Relaxed structures: HfSe2 on ZrSe2

In the stack, the two sheets are strained by up to about 3% to share a cell.

The stack (Hf7Se28Zr7), relaxed in r2SCAN+rVV10:
42
Lattice="9.9865 0 0 -4.9932 8.6485 0 0 0 23.6711" pbc="T T F"
Se 4.28 0.824 6.99
Se 0.713 2.06 6.99
Se 7.133 3.295 6.99
Se 3.567 4.529 6.99
Se 0 5.766 6.99
Se -3.566 7.001 6.99
Se 2.853 8.237 6.99
Zr 0 0 8.566
Zr 6.42 1.236 8.565
Zr 2.853 2.472 8.566
Zr -0.712 3.706 8.567
Zr 5.707 4.942 8.566
Zr 2.139 6.178 8.567
Zr -1.427 7.412 8.567
Se 2.138 0.416 10.134
Se 8.556 1.645 10.141
Se 4.994 2.883 10.149
Se 1.425 4.118 10.148
Se -2.136 5.356 10.143
Se 4.282 6.586 10.134
Se 0.713 7.824 10.147
Se 6.017 0.995 13.562
Se -0.399 2.231 13.566
Se 3.164 3.465 13.562
Se 6.727 4.698 13.565
Se 0.309 5.935 13.559
Se 3.874 7.175 13.574
Se -2.542 8.403 13.574
Hf 0.31 0.17 15.113
Hf 3.877 1.406 15.113
Hf 7.443 2.641 15.113
Hf 1.024 3.877 15.114
Hf 4.59 5.111 15.113
Hf -1.829 6.347 15.114
Hf 1.736 7.584 15.114
Se 8.156 0.582 16.662
Se 1.737 1.818 16.661
Se 5.303 3.052 16.662
Se -1.117 4.289 16.661
Se 2.45 5.524 16.662
Se 6.017 6.759 16.662
Se -0.403 7.994 16.661
